Relaxed surfaces of B5Zr2ScHg (P-3m1)

Miller indices refer to the conventional cell with roughly a = 3.2 Å, c = 25.1 Å. A slab's termination, or an adsorbate's site, needn't be the most stable one. Unless it was free, the lattice is the bulk crystal's, which may come from another functional.

A (01-12) slab (40 B, 8 Hg, 8 Sc and 16 Zr atoms), relaxed in r2SCAN with the first 38 atoms held:
72
Lattice="3.1816 0 0 0 25.5171 0 0 0 28.956" pbc="T T F"
B 0 22.852 11.72
B 1.591 0.993 11.851
Sc 1.591 17.546 11.953
B 1.591 8.322 12.111
Zr 0 2.92 12.366
B 0 19.368 12.49
B 1.591 23.053 12.616
B 1.591 4.845 12.881
B 0 8.53 13.006
Zr 0 24.977 13.131
B 1.591 19.575 13.385
Sc 1.591 10.351 13.544
B 1.591 1.387 13.645
B 0 5.046 13.777
Hg 0 12.903 13.92
Zr 0 21.524 13.895
Zr 1.591 6.968 14.292
Hg 1.591 15.589 14.267
B 1.591 23.447 14.41
B 0 1.588 14.542
Sc 0 18.141 14.643
B 0 8.917 14.802
Zr 1.591 3.515 15.056
B 1.591 19.963 15.181
B 0 23.648 15.306
B 0 5.44 15.571
B 1.591 9.125 15.697
Zr 1.591 0.055 15.821
B 0 20.17 16.075
Sc 0 10.946 16.234
B 0 1.982 16.336
B 1.591 5.641 16.467
Hg 1.591 13.498 16.61
Zr 1.591 22.119 16.585
Zr 0 7.563 16.982
Hg 0 16.184 16.957
B 0 24.042 17.1
B 1.591 2.183 17.232
B 1.591 3.816 7.819
B 0 3.949 8.303
B 1.591 0.239 8.609
Zr 1.591 5.93 8.947
B 0 0.328 9.114
B 0 7.633 9.599
Zr 1.591 2.337 9.66
B 0 4.31 10.171
B 1.591 7.902 10.344
Zr 1.591 24.356 10.488
Sc 0 9.726 10.825
B 0 0.774 10.96
B 1.591 4.486 11.062
Hg 1.591 12.331 11.112
Hg 0 15.04 11.287
Zr 1.591 20.944 11.309
Zr 0 6.371 11.665
Sc 1.591 18.707 17.31
B 1.591 9.482 17.458
Zr 0 4.098 17.651
B 0 20.51 17.86
B 1.591 24.258 17.994
B 0 9.756 18.218
Zr 0 0.679 18.46
B 1.591 20.681 18.749
Sc 1.591 11.185 19.129
Zr 0 22.671 19.292
Hg 0 13.772 19.559
Hg 1.591 16.512 19.702
B 1.591 24.691 19.833
Sc 0 19.106 19.939
B 0 24.773 20.33
B 1.591 21.014 20.591
B 0 21.101 21.065
